Relaxed surfaces of ScO2H (Pnma)

Miller indices refer to the conventional cell with roughly a = 10.3 Å, b = 3.2 Å, c = 4.7 Å. A slab's termination, or an adsorbate's site, needn't be the most stable one. Unless it was free, the lattice is the bulk crystal's, which may come from another functional.

A (100) slab (4 H, 8 O and 4 Sc atoms), relaxed in r2SCAN+rVV10:
16
Lattice="3.2051 0 0 0 4.7519 0 0 0 23.9769" pbc="T T F"
O 2.404 3.083 7.444
H 2.404 4.051 7.451
Sc 0.801 2.123 8.417
O 2.404 0.877 8.829
O 0.801 3.264 10.036
Sc 2.404 4.468 10.478
H 0.801 1.86 11.104
O 0.801 0.918 11.387
O 2.404 3.834 12.59
H 2.404 2.892 12.873
Sc 0.801 0.284 13.499
O 2.404 1.488 13.941
O 0.801 3.875 15.148
Sc 2.404 2.629 15.56
H 0.801 0.701 16.526
O 0.801 1.668 16.533

A (212) slab (24 H, 48 O and 24 Sc atoms), relaxed in r2SCAN+rVV10:
96
Lattice="7.9795 0 0 -2.8298 10.9647 0 0 0 25.0979" pbc="T T F"
H 1.244 3.308 6.55
O 0.48 3.798 6.872
H 4.599 10.147 7.558
H 5.21 3.122 7.663
O 3.967 7.382 7.68
O -0.264 8.763 7.69
Sc 5.798 7.809 7.943
O 1.623 1.572 8.05
H 0.553 8.358 8.01
O 5.403 9.933 8.042
Sc 0.466 5.436 8.086
O -1.369 5.945 8.147
Sc -0.085 2.299 8.436
O 5.759 2.989 8.441
Sc -0.413 10.761 8.417
O 4.303 0.185 8.662
O 1.318 6.654 9.344
H 2.364 9.894 9.269
H 2.534 2.26 9.432
Sc 3.291 7.188 9.486
O 0.093 4.018 9.563
Sc 5.904 4.806 9.738
O 7.094 1.054 9.819
Sc 5.063 1.44 9.946
O 3.999 5.296 9.922
O 2.939 9.317 9.856
O 5.346 7.98 9.972
Sc 4.942 10.129 10.212
O 3.051 2.341 10.27
O -1.043 10.556 10.346
H 0.628 4.141 10.429
H 5.886 7.399 10.566
H -0.216 9.204 11.043
O 5.42 3.289 11.178
O -1.266 6.016 11.174
H -0.094 1.648 11.321
Sc 0.713 6.542 11.338
Sc 3.391 4.135 11.454
O 4.501 0.387 11.645
O 0.344 8.638 11.63
O 1.394 4.619 11.669
O 2.71 7.329 11.698
Sc 2.53 0.837 11.802
H 5.968 3.318 11.998
Sc 2.383 9.462 11.964
O 0.493 1.687 12.109
O 4.36 9.96 12.148
H 3.277 6.762 12.266
H 5.212 8.523 12.832
O 4.129 5.324 12.95
O 2.847 2.632 12.989
H 5.352 1.001 13.1
Sc 6.106 5.823 13.134
Sc 0.81 3.482 13.296
O 5.779 7.955 13.4
O -0.884 10.665 13.429
O 6.818 3.933 13.453
O 0.166 6.646 13.468
Sc 7.928 0.184 13.644
H 3.433 2.672 13.777
Sc -0.203 8.742 13.76
O 5.899 1.03 13.92
O 1.776 9.268 13.924
H 0.726 6.08 14.054
H 2.604 7.885 14.532
H 2.712 0.178 14.669
O 0.289 1.978 14.828
O 1.553 4.728 14.752
Sc 3.547 5.155 14.886
O 3.143 7.304 15.126
Sc 6.256 2.879 15.152
O 5.55 5.967 15.241
O 4.491 9.988 15.176
O 4.225 3.266 15.279
Sc 2.586 10.478 15.36
O 3.247 0.301 15.535
Sc 5.199 8.096 15.612
H 0.805 2.059 15.666
H 6.126 5.39 15.829
O -0.808 8.63 15.753
O -0.963 4.134 16.436
O 5.56 1.33 16.657
Sc 3.425 2.02 16.661
Sc 0.923 4.523 16.681
O 1.717 2.747 17.048
O 1.879 9.339 16.951
Sc 0.043 9.848 17.012
O 3.086 5.351 17.056
H -0.043 6.926 17.088
Sc 2.692 7.475 17.155
H 6.109 1.198 17.435
O 0.774 6.521 17.408
O 4.522 7.902 17.417
H 3.89 5.137 17.54
O 2.86 0.522 18.226
H 2.096 1.012 18.548

A (011) slab (16 H, 32 O and 16 Sc atoms), relaxed in r2SCAN+rVV10:
64
Lattice="5.7318 0 0 0 10.2787 0 0 0 25.1978" pbc="T T F"
O 5.664 1.992 7.703
O 2.798 3.147 7.703
Sc 3.839 1.553 8.18
Sc 0.973 3.587 8.18
H 1.027 1.006 8.318
H 3.893 4.133 8.318
O 1.215 5.744 8.264
O 4.081 9.674 8.264
H 2.095 6.051 8.532
H 4.961 9.367 8.532
O 1.809 0.583 8.817
O 4.675 4.557 8.817
Sc 5.301 6.527 9.251
Sc 2.435 8.891 9.251
O 3.412 7.177 9.721
O 0.546 8.241 9.721
O 3.865 1.951 10.207
O 0.999 3.188 10.207
Sc 1.966 1.508 10.784
Sc 4.832 3.631 10.784
H 5.014 0.954 10.934
H 2.148 4.185 10.934
O 5.347 5.76 11.166
O 2.482 9.658 11.166
O 0.058 0.61 11.451
O 2.923 4.529 11.451
H 0.376 6.11 11.709
Sc 3.355 6.619 11.727
Sc 0.489 8.799 11.727
H 3.242 9.308 11.709
O 1.51 7.137 12.398
O 4.376 8.281 12.398
O 2.066 1.997 12.8
O 4.932 3.142 12.8
H 3.2 0.971 13.489
Sc 0.221 1.48 13.47
Sc 3.087 3.659 13.47
H 0.334 4.168 13.489
O 3.518 5.749 13.747
O 0.652 9.669 13.747
O 3.96 0.621 14.031
O 1.094 4.519 14.031
H 4.294 6.094 14.264
H 1.428 9.324 14.264
Sc 1.609 6.648 14.413
Sc 4.475 8.771 14.413
O 5.443 7.09 14.991
O 2.577 8.328 14.991
O 0.164 2.037 15.477
O 3.029 3.102 15.477
Sc 4.007 1.388 15.947
Sc 1.141 3.752 15.947
O 1.767 5.722 16.381
O 4.633 9.696 16.381
H 1.481 0.911 16.666
H 4.346 4.228 16.666
O 2.36 0.605 16.934
O 5.226 4.535 16.934
H 2.548 6.146 16.88
H 5.414 9.272 16.88
Sc 5.468 6.692 17.018
Sc 2.603 8.726 17.018
O 3.644 7.131 17.495
O 0.778 8.287 17.495

A (210) slab (16 H, 32 O and 16 Sc atoms), relaxed in r2SCAN+rVV10:
64
Lattice="4.7519 0 0 0 12.1138 0 0 0 25.3939" pbc="T T F"
H 1.367 1.808 6.701
H 1.009 7.865 6.701
O 1.939 1.819 7.472
O 0.437 7.876 7.472
O 0.966 4.802 7.744
O 1.41 10.858 7.744
Sc 2.485 0.082 8.548
Sc 4.643 6.139 8.548
Sc 2.038 3.527 8.72
Sc 0.338 9.584 8.72
O 3.331 4.905 9.546
O 3.796 10.961 9.546
O 3.296 1.864 9.663
O 3.832 7.921 9.663
H 4.228 2.117 9.823
H 2.9 8.174 9.823
H 1.918 5.818 10.181
H 0.458 11.875 10.181
O 1.389 0.046 10.35
O 0.986 6.103 10.35
O 0.917 3.098 10.356
O 1.459 9.155 10.356
Sc 4.431 4.477 11.219
Sc 2.697 10.534 11.219
Sc 2.077 1.82 11.448
Sc 0.299 7.877 11.448
O 3.295 0.196 12.332
O 3.279 3.214 12.317
O 3.833 6.253 12.332
O 3.848 9.271 12.317
H 4.229 0.462 12.49
H 2.899 6.519 12.49
H 1.853 4.14 12.904
H 0.523 10.197 12.904
O 0.903 1.388 13.077
O 0.919 4.406 13.062
O 1.472 7.445 13.077
O 1.457 10.463 13.062
Sc 4.453 2.782 13.946
Sc 2.675 8.839 13.946
Sc 2.055 0.125 14.175
Sc 0.321 6.182 14.175
O 3.293 1.504 15.038
O 3.765 4.556 15.044
O 3.834 7.561 15.038
O 3.362 10.613 15.044
H 2.834 4.841 15.213
H 4.294 10.898 15.213
H 1.852 2.485 15.571
H 0.524 8.542 15.571
O 0.92 2.738 15.731
O 1.456 8.795 15.731
O 1.421 5.754 15.848
O 0.955 11.811 15.848
Sc 4.413 1.075 16.674
Sc 2.714 7.132 16.674
Sc 0.109 4.52 16.846
Sc 2.267 10.577 16.846
O 3.786 5.857 17.65
O 3.342 11.914 17.65
O 4.315 2.783 17.922
O 2.813 8.84 17.922
H 3.743 2.794 18.693
H 3.385 8.851 18.693

A (321) slab (32 H, 64 O and 32 Sc atoms), relaxed in r2SCAN+rVV10:
128
Lattice="10.0297 0 0 -3.4784 11.243 0 0 0 27.8346" pbc="T T F"
H 5.322 7.742 7.019
H -0.008 2.349 7.506
O 4.902 7.538 7.857
O 0.742 2.114 8.055
O 5.866 10.573 8.315
H 1.189 8.185 8.393
O 0.836 5.07 8.854
Sc 0.826 0.254 9.058
Sc 4.75 5.916 9.12
Sc 1.854 3.503 9.168
O 1.013 8.117 9.333
Sc 4.964 9.219 9.302
O -1.421 9.887 9.43
H 5.226 3.085 9.538
H 3.508 1.068 9.626
O 6.151 2.814 9.649
O 4.854 0.015 9.713
O 2.623 1.512 9.743
O 3.624 4.43 9.738
H -2.088 9.262 9.793
O 6.386 5.738 10.135
Sc 0.45 6.341 10.263
O 4.117 7.344 10.375
Sc 6.421 0.847 10.461
Sc 0.354 9.787 10.489
Sc 7.489 4.106 10.635
O 6.374 8.833 10.658
O 4.146 10.449 10.717
H 3.237 7.157 10.8
O 0.316 0.587 10.992
H 9.068 1.715 11.041
O 8.19 2.164 11.133
O 1.387 3.439 11.209
O -0.886 5.062 11.264
H 0.513 3.855 11.381
O 1.988 6.313 11.57
O -0.273 7.944 11.632
H 2.848 9.604 11.595
Sc 5.932 7.124 11.692
Sc 2.013 1.377 11.812
Sc 3.159 4.669 11.838
H -1.16 7.831 12.028
O 1.972 9.414 12.006
Sc 5.782 10.381 11.98
O -0.343 10.976 12.133
O 5.897 1.154 12.386
H 4.567 2.268 12.357
O 3.683 2.695 12.481
O 6.908 4.085 12.601
H 6.033 4.548 12.738
O 4.747 5.63 12.653
O 7.498 7.006 12.957
H -1.671 10.207 12.977
Sc 1.376 7.619 13.055
O 5.208 8.593 13.106
Sc -1.361 5.372 13.246
Sc 7.525 2.038 13.25
O -2.558 10.06 13.392
Sc 1.264 10.981 13.35
O 8.672 0.405 13.531
H 4.324 8.412 13.506
O 1.398 1.742 13.757
H 0.038 2.925 13.768
O -0.838 3.355 13.906
O 2.481 4.644 13.928
H 1.605 5.073 14.067
O 0.245 6.257 14.077
O 3 7.594 14.304
H 3.87 10.83 14.328
O 0.722 9.182 14.443
Sc 6.93 8.261 14.484
Sc 3.004 2.627 14.589
Sc 4.148 5.961 14.584
O 2.986 10.649 14.728
Sc 0.267 0.38 14.78
O 4.175 0.993 14.877
H -0.164 9.035 14.857
H 5.64 3.451 15.097
O 6.926 2.369 15.182
O 4.765 3.914 15.233
O 7.989 5.304 15.354
O 5.775 6.845 15.449
H 7.105 5.73 15.478
O -1.493 8.266 15.702
H 2.803 0.168 15.807
O 6.222 9.828 15.829
Sc 2.412 8.861 15.855
Sc 8.513 3.33 15.997
Sc -0.37 6.622 16.022
Sc 5.741 0.875 16.143
O 1.916 0.055 16.203
H 5.346 9.638 16.239
O -0.345 1.686 16.264
H 1.13 4.144 16.454
O 2.529 2.937 16.57
O 0.256 4.56 16.626
O 3.482 5.835 16.702
H 2.604 6.284 16.794
O 1.326 7.412 16.843
H 8.435 0.842 17.035
O 4.048 8.793 17.118
Sc 4.184 3.893 17.2
O 1.82 10.409 17.176
Sc -2.19 9.455 17.345
Sc 5.251 7.152 17.374
O 7.555 0.655 17.46
Sc 1.192 1.658 17.572
O 5.286 2.261 17.699
H 0.252 9.98 18.042
O 8.048 3.569 18.097
O -0.98 6.487 18.091
O 6.818 7.984 18.122
O 5.522 5.185 18.186
H -1.865 6.931 18.209
H 6.446 4.914 18.296
O -0.414 9.355 18.405
Sc 3.23 10.023 18.532
O -2.849 11.125 18.502
Sc 6.922 2.083 18.714
Sc -0.211 4.496 18.666
Sc 0.817 7.745 18.777
O 0.807 2.929 18.98
H -3.025 11.057 19.442
O 2.328 8.669 19.52
O 0.901 5.885 19.779
O 6.771 0.461 19.978
H 1.651 5.65 20.329
H 6.35 0.257 20.815

A (012) slab (24 H, 48 O and 24 Sc atoms), relaxed in r2SCAN+rVV10:
96
Lattice="7.9795 0 0 0 10.2787 0 0 0 27.4173" pbc="T T F"
H 7.799 0.845 7.451
O 0.517 0.632 8.077
O 4.219 2.109 8.169
Sc 2.555 1.275 8.502
H 2.092 4.51 8.653
O 2.749 9.589 8.736
H 5.919 6.326 8.83
O 6.858 8.273 8.761
O 5.144 5.748 8.933
Sc 0.707 8.785 8.877
Sc 5.076 3.62 9.132
O 6.966 3.167 9.249
O 2.874 4.528 9.212
H 5.247 0.914 9.278
H 3.367 9.181 9.386
O 1.526 7.128 9.65
Sc 3.429 6.536 9.809
O 5.752 0.607 10.06
Sc 7.715 1.594 10.105
O 1.775 1.976 10.166
H 7.875 4.215 10.331
Sc 6.138 8.756 10.509
O 4.154 8.218 10.594
O 0.185 9.711 10.652
O 4.479 3.171 11.044
O 0.48 4.516 11.078
Sc 2.496 3.624 11.157
H 2.567 0.907 11.32
H 0.724 9.398 11.418
Sc 0.793 6.61 11.525
O 2.905 5.723 11.645
O 6.865 7.181 11.589
O 3.18 0.6 12.023
Sc 5.201 1.499 12.03
O 7.175 1.997 12.035
H 5.34 4.214 12.209
H 3.418 6.081 12.416
O 1.579 8.261 12.499
Sc 3.555 8.794 12.494
O 5.554 9.699 12.509
O 1.897 3.125 13.019
Sc 7.896 3.633 13.031
O 5.874 4.528 12.975
H 0.053 0.915 13.176
H 6.131 9.378 13.235
Sc 6.237 6.625 13.414
O 0.288 5.731 13.491
O 4.253 7.146 13.487
O 0.604 0.591 13.927
O 4.619 2.007 13.931
Sc 2.635 1.485 14.003
H 2.741 4.239 14.182
H 0.839 6.054 14.241
O 6.975 8.264 14.398
Sc 0.976 8.772 14.387
O 2.998 9.667 14.443
O 7.292 3.122 14.918
Sc 5.317 3.655 14.923
O 3.318 4.559 14.908
H 5.454 0.942 15.001
H 3.532 9.353 15.208
O 5.692 5.739 15.394
Sc 3.671 6.638 15.387
O 1.697 7.137 15.382
O 5.967 0.584 15.773
O 2.007 2.042 15.828
Sc 0.1 1.471 15.892
H 0.168 4.259 16
H 6.305 6.046 16.097
Sc 6.376 8.763 16.26
O 0.413 9.655 16.34
O 4.393 8.311 16.373
O 4.718 3.079 16.823
O 0.708 4.572 16.765
Sc 2.734 3.617 16.908
H 0.997 9.354 17.086
Sc 1.157 6.733 17.312
O 7.097 7.116 17.251
O 3.12 5.746 17.357
Sc 5.443 1.397 17.609
O 7.345 1.989 17.767
H 5.505 4.041 18.031
H 3.625 6.054 18.139
O 1.906 8.306 18.168
O 5.998 9.667 18.205
Sc 3.796 8.76 18.286
O 3.728 0.608 18.484
Sc 0.186 3.646 18.541
H 2.953 1.187 18.588
O 2.014 3.133 18.656
O 6.123 4.45 18.681
H 6.78 9.65 18.764
Sc 6.317 6.415 18.916
O 4.653 7.248 19.248
O 0.375 5.772 19.341
H 1.073 5.985 19.967

A (313) slab (32 H, 64 O and 32 Sc atoms), relaxed in r2SCAN+rVV10:
128
Lattice="10.7255 0 0 -2.1053 11.1265 0 0 0 28.51" pbc="T T F"
H 9.973 3.912 7.694
O -0.175 3.659 8.419
O 6.618 7.561 8.702
H 7.378 10.131 8.776
H 7.288 3.307 8.921
Sc 8.351 7.821 9.349
O -0.395 8.715 9.295
O 8.054 9.992 9.445
H 0.448 8.316 9.537
O 9.027 5.898 9.607
O 7.787 2.939 9.656
Sc 9.97 2.149 9.834
Sc 0.081 5.25 9.797
O 0.947 1.376 9.865
O 3.572 6.912 9.972
H 4.711 9.756 10.016
H 4.556 2.638 10.078
Sc -0.563 10.643 10.191
Sc 5.467 7.212 10.275
O 5.263 9.432 10.734
O 1.269 10.869 10.766
O 4.995 2.433 10.907
O 6.123 5.321 10.867
O 8.835 0.93 11.047
Sc 7.993 4.79 11.019
O -0.615 3.784 11.09
Sc 6.977 1.631 11.242
O 0.75 6.319 11.259
O 7.545 7.964 11.256
H 1.638 1.909 11.361
H 1.976 9.513 11.44
Sc 7.24 10.09 11.488
Sc 2.741 6.748 11.676
H 7.924 7.359 11.931
H -0.224 3.834 12.033
O -1.533 10.397 11.976
O 2.405 8.883 12.088
Sc 3.984 0.889 12.217
O 3.222 4.801 12.191
O 2.031 1.917 12.272
Sc 5.127 4.254 12.267
O 5.985 0.352 12.369
O 7.221 3.248 12.397
O 4.689 7.413 12.462
O 8.603 5.845 12.612
H 9.489 1.436 12.711
H -0.89 8.933 12.733
Sc 4.384 9.5 12.779
Sc -0.159 6.215 13.102
H 5.11 6.822 13.119
H 7.615 3.297 13.333
O 6.326 9.935 13.279
O 0.332 4.237 13.443
O -0.47 8.33 13.389
Sc 2.32 3.649 13.549
Sc 1.146 0.397 13.601
O 9.895 1.391 13.597
O 4.301 2.665 13.554
O 1.774 6.856 13.828
O 0.994 10.945 13.763
O 5.719 5.289 13.917
H 6.563 0.876 14.079
H 6.974 8.392 14.051
Sc 1.533 8.974 14.074
H 4.731 2.639 14.431
Sc 7.657 5.667 14.436
H 2.215 6.25 14.459
O 3.47 9.352 14.593
O 8.195 3.696 14.747
O 7.415 7.785 14.682
O 1.4 2.124 14.913
Sc -0.577 3.118 14.909
O 6.994 0.85 14.956
Sc 6.869 10.992 14.961
O -1.067 6.311 15.121
O -1.868 10.404 15.067
H 3.68 0.218 15.177
O 2.863 4.707 15.231
H 4.079 7.819 15.391
Sc -1.377 8.427 15.408
Sc 4.805 5.141 15.731
H 1.805 2.079 15.8
H -0.646 5.708 15.777
O 0.586 8.796 15.898
O 4.5 7.228 16.048
O 4.073 0.267 16.113
O 5.31 3.163 16.141
O 9.263 1.598 16.238
Sc 4.063 10.387 16.243
Sc 7.311 2.626 16.293
O 5.967 9.841 16.319
O 6.784 5.758 16.422
O -0.003 4.245 16.534
H -1.313 10.808 16.477
H 1.265 7.283 16.579
Sc 6.448 7.894 16.834
Sc 1.95 4.552 17.022
H 9.657 1.606 17.149
H 7.213 5.128 17.07
Sc 4.318 1.884 17.268
O 1.644 6.677 17.254
O 8.439 8.322 17.251
O -0.921 10.858 17.42
O 2.46 2.585 17.464
Sc 1.196 9.852 17.491
O 6.299 1.082 17.603
O 3.067 9.321 17.643
O 7.921 3.772 17.744
O 3.926 5.209 17.776
Sc 3.722 7.43 18.235
Sc 9.753 3.999 18.319
H 6.739 0.876 18.433
H 4.478 4.885 18.494
O 5.617 7.729 18.538
O -0.378 2.139 18.645
Sc 1.325 1.366 18.676
Sc -1.617 9.391 18.713
O 3.508 0.575 18.854
O 0.162 8.744 18.903
H 8.741 6.325 18.973
O 1.136 4.649 19.065
O 9.584 5.926 19.215
Sc 0.838 6.82 19.161
H 4.006 0.208 19.589
H 1.812 4.51 19.735
O 2.572 7.081 19.808
O -1.362 10.982 20.091
H -0.784 10.729 20.816

A (212) slab (24 H, 48 O and 24 Sc atoms), relaxed in r2SCAN+rVV10:
96
Lattice="7.9795 0 0 -2.8298 10.9647 0 0 0 28.1705" pbc="T T F"
H 1.247 3.306 8.091
O 0.48 3.797 8.409
H 4.602 10.148 9.095
H 5.207 3.12 9.201
O 3.967 7.383 9.217
O -0.263 8.761 9.233
Sc 5.798 7.809 9.481
O 1.623 1.572 9.587
Sc 0.465 5.436 9.622
H 0.553 8.354 9.554
O 5.405 9.934 9.579
O -1.37 5.944 9.682
Sc -0.085 2.299 9.97
O 5.758 2.989 9.977
Sc -0.411 10.761 9.954
O 4.305 0.186 10.197
H 2.365 9.894 10.805
O 1.318 6.655 10.881
H 2.534 2.259 10.969
Sc 3.29 7.188 11.022
O 0.092 4.018 11.098
Sc 5.903 4.805 11.274
O 7.094 1.054 11.355
O 2.94 9.317 11.394
Sc 5.064 1.44 11.482
O 3.998 5.296 11.458
O 5.345 7.981 11.509
Sc 4.943 10.129 11.748
O 3.051 2.341 11.807
O -1.043 10.557 11.883
H 0.626 4.141 11.964
H 5.884 7.399 12.103
H -0.215 9.205 12.58
O 5.419 3.289 12.715
O -1.267 6.016 12.709
H -0.092 1.647 12.856
Sc 0.712 6.542 12.873
Sc 3.39 4.135 12.99
O 4.501 0.386 13.181
O 1.393 4.619 13.204
O 2.709 7.329 13.235
O 0.344 8.638 13.167
Sc 2.531 0.837 13.34
H 5.966 3.318 13.535
Sc 2.384 9.462 13.501
O 0.494 1.686 13.644
O 4.361 9.96 13.685
H 3.276 6.761 13.802
H 5.213 8.523 14.368
O 2.846 2.633 14.526
O 4.128 5.325 14.486
H 5.353 1.002 14.635
Sc 6.106 5.823 14.67
Sc 0.809 3.482 14.831
O 5.78 7.955 14.935
O 6.818 3.933 14.989
O 0.165 6.646 15.004
O -0.883 10.665 14.967
Sc 7.929 0.185 15.181
H 3.432 2.673 15.314
Sc -0.202 8.742 15.297
O 5.9 1.03 15.456
O 1.776 9.268 15.461
H 0.725 6.079 15.59
H 2.605 7.885 16.068
H 2.713 0.179 16.206
O 1.552 4.727 16.287
O 0.289 1.979 16.363
Sc 3.546 5.155 16.422
Sc 6.255 2.88 16.688
O 3.144 7.304 16.662
O 4.491 9.988 16.712
O 4.225 3.266 16.815
O 5.55 5.967 16.777
Sc 2.586 10.479 16.897
O 3.247 0.302 17.073
Sc 5.199 8.096 17.148
H 0.806 2.06 17.201
O -0.808 8.63 17.29
H 6.124 5.39 17.365
O -0.965 4.134 17.973
O 5.561 1.331 18.193
Sc 3.425 2.021 18.2
Sc 0.921 4.523 18.216
O 1.88 9.34 18.488
Sc 0.045 9.848 18.548
O 1.716 2.748 18.583
O 3.084 5.35 18.592
H -0.043 6.93 18.616
Sc 2.692 7.475 18.69
O 0.773 6.523 18.938
H 6.112 1.199 18.97
O 4.523 7.901 18.953
H 3.888 5.136 19.076
O 2.86 0.523 19.762
H 2.093 1.013 20.079

A (112) slab (24 H, 48 O and 24 Sc atoms), relaxed in r2SCAN+rVV10:
96
Lattice="7.9795 0 0 2.5748 10.4544 0 0 0 26.6051" pbc="T T F"
H 7.637 3.998 7.482
H 1.992 0.123 8.008
O 4.118 2.715 7.971
O 8.338 4.116 8.13
O 7.684 9.43 8.181
Sc 2.406 3.375 8.409
H 8.555 9.082 8.403
O 2.809 0.127 8.518
O 4.019 8.064 8.539
Sc 4.937 1.038 8.653
O 6.842 1.43 8.837
Sc 5.871 8.432 8.752
O 2.559 5.226 9.085
O 6.694 6.632 9.207
H 5.099 3.642 9.268
Sc 8.597 6.033 9.301
H 7.762 0.258 9.68
H 3.234 5.57 9.722
O 1.641 2.421 9.945
Sc 7.587 2.814 9.964
O 5.626 3.807 10.082
O 9.288 7.549 10.324
Sc 3.285 8.124 10.326
O 2.925 10.265 10.368
Sc 2.376 0.619 10.612
O 4.348 1.128 10.611
O 5.364 8.942 10.726
O 8.004 4.863 10.874
Sc 5.958 5.78 10.935
O 4.014 6.297 11.053
H 2.454 3.266 11.256
H 5.888 8.457 11.414
H 7.779 10.325 11.541
H 8.539 5.043 11.687
O 7.047 2.093 11.793
Sc 5.072 2.572 11.882
O 3.049 3.45 12.016
O 6.723 7.204 12.213
O 8.32 9.879 12.232
Sc 8.702 7.748 12.284
Sc 7.77 0.287 12.439
O 1.772 0.797 12.542
O 2.72 8.609 12.502
O 5.43 4.553 12.696
Sc 3.403 5.442 12.805
O 9.398 5.925 12.945
H 7.906 2.93 13.117
H 3.295 8.152 13.155
H 5.194 9.969 13.45
H 5.988 4.737 13.488
O 4.496 1.741 13.66
Sc 2.511 2.224 13.8
O 8.464 3.114 13.909
O 4.143 6.87 14.063
O 5.77 9.512 14.103
Sc 6.124 7.38 14.166
Sc 7.766 10.373 14.321
O 7.171 0.463 14.392
O 8.149 8.242 14.373
O 2.866 4.217 14.589
Sc 8.822 5.094 14.723
O 6.847 5.574 14.812
H 5.355 2.624 14.918
H 8.69 7.796 15.064
H 2.601 9.664 15.191
H 3.46 4.401 15.349
O 1.901 1.369 15.552
Sc 7.936 1.887 15.67
O 5.89 2.803 15.732
O 3.125 9.179 15.879
O 9.546 6.538 15.994
Sc 3.538 7.047 15.993
O 5.564 7.856 16.237
O 4.606 0.117 16.281
Sc 5.204 9.997 16.279
O 8.268 3.859 16.523
Sc 6.307 4.852 16.641
O 4.273 5.246 16.66
H 2.681 2.097 16.883
H 6.132 7.408 16.925
Sc 5.297 1.633 17.304
H 8.795 4.024 17.338
O 7.201 1.035 17.398
O 3.356 2.44 17.52
O 7.052 6.237 17.768
Sc 2.619 9.689 17.853
Sc 8.957 6.628 17.952
O 3.106 7.54 18.087
O 4.47 10.057 18.066
Sc 3.509 4.292 18.196
H 7.914 9.039 18.202
O 8.784 8.691 18.424
O 5.556 3.551 18.476
O 1.796 4.951 18.634
H 3.922 7.544 18.597
H 6.257 3.669 19.123

A (122) slab (32 H, 64 O and 32 Sc atoms), relaxed in r2SCAN+rVV10:
128
Lattice="5.7318 0 0 1.7923 20.7284 0 0 0 26.4126" pbc="T T F"
H 1.83 4.006 7.528
O 1.144 4.528 7.956
O 1.722 12.085 7.963
O 4.583 13.24 8.089
O 5.869 9.444 8.179
H 1.034 9.142 8.39
Sc 5.622 11.608 8.383
H 2.81 11.057 8.456
Sc 2.761 13.617 8.631
H 5.689 14.153 8.833
Sc 1.22 6.289 8.886
O 3.594 10.57 8.899
O 3.009 15.743 8.976
Sc 4.228 8.589 9.115
O 5.715 1.523 9.227
O 2.836 2.669 9.308
H 3.889 16.019 9.276
O 5.158 6.815 9.394
O 2.361 7.828 9.41
O 6.471 14.499 9.381
O 5.901 19.623 9.456
Sc 3.877 1.049 9.649
H 1.06 0.518 9.712
H 6.781 19.29 9.69
Sc 0.993 3.109 9.764
H 3.944 3.636 10.054
Sc 7.1 16.406 10.057
O 1.843 0.02 10.154
Sc 4.245 18.754 10.346
O 5.648 11.745 10.44
O 4.71 3.988 10.612
O 1.362 5.247 10.612
O 2.787 12.974 10.591
O 5.211 16.98 10.6
O 2.353 18.043 10.732
H 1.064 10.662 11.042
Sc 3.751 11.24 10.978
O 4.26 9.083 11.101
H 2.129 5.499 11.194
Sc 6.622 13.338 11.226
Sc 5.103 5.947 11.31
H 3.939 13.876 11.435
O 1.842 10.254 11.505
Sc 2.263 8.14 11.56
H 5.018 8.644 11.59
O 3.896 1.227 11.698
O 1.028 2.458 11.812
O 1.414 15.4 11.86
O 3.268 6.428 12.019
O 4.715 14.148 11.992
O 6.147 7.565 12.133
Sc 1.989 0.739 12.203
H 5.03 0.162 12.306
O 4.287 19.276 12.339
H 2.171 15.684 12.442
Sc 4.887 2.851 12.453
Sc 5.153 16.188 12.52
H 2.158 3.353 12.698
Sc 2.299 18.361 12.786
H 5.047 18.869 12.834
O 1.865 20.467 12.771
O 3.839 11.472 13.027
O 5.296 4.873 13.156
O 6.717 12.598 13.16
O 2.938 3.618 13.257
O 3.31 16.621 13.253
O 6.187 17.747 13.385
O 2.429 8.752 13.642
H 4.979 10.35 13.578
Sc 1.995 10.858 13.627
H 6.076 5.138 13.715
Sc 4.873 13.031 13.893
Sc 3.347 5.64 13.959
H 2.123 13.535 13.97
H 3.203 8.329 14.107
O 5.739 9.943 14.074
Sc 6.245 7.752 14.21
O 2.087 0.925 14.28
O 4.966 2.063 14.393
O 5.311 15.071 14.421
O 1.474 6.032 14.601
O 2.881 13.819 14.553
O 4.338 7.264 14.715
H 5.009 20.575 14.823
Sc 0.239 0.35 14.853
O 2.452 18.965 14.908
H 6.088 15.343 14.977
Sc 3.131 2.544 15.103
H 0.374 2.991 15.219
Sc 3.404 15.881 15.187
O 5.766 20.136 15.312
Sc 6.276 17.979 15.435
H 3.231 18.558 15.371
O 1.942 11.176 15.68
O 1.14 3.244 15.801
O 3.524 4.503 15.801
O 4.815 12.239 15.813
O 1.507 16.245 15.821
O 4.378 17.474 15.972
Sc 5.781 10.465 16.067
O 6.39 8.471 16.258
H 4.29 4.855 16.358
Sc 2.926 12.813 16.355
Sc 1.509 5.382 16.648
H 1.442 7.973 16.7
H 3.245 9.93 16.723
Sc 4.356 7.442 16.764
O 0.141 0.663 17.002
O 3.076 1.676 17.018
O 4.125 9.596 16.956
O 3.555 14.72 17.032
O 5.398 5.821 17.105
H 6.137 13.2 17.137
O 2.518 6.968 17.186
Sc 5.798 20.631 17.298
O 1.285 13.476 17.437
Sc 1.282 2.202 17.527
O 6.432 18.649 17.513
H 4.338 15.066 17.58
Sc 1.533 15.602 17.782
Sc 4.405 17.611 18.029
H 7.217 18.162 17.957
H 3.261 20.077 18.023
O 4.157 19.775 18.233
O 5.443 15.979 18.324
O 2.572 17.134 18.45
O 1.359 3.963 18.457
H 0.672 4.485 18.885
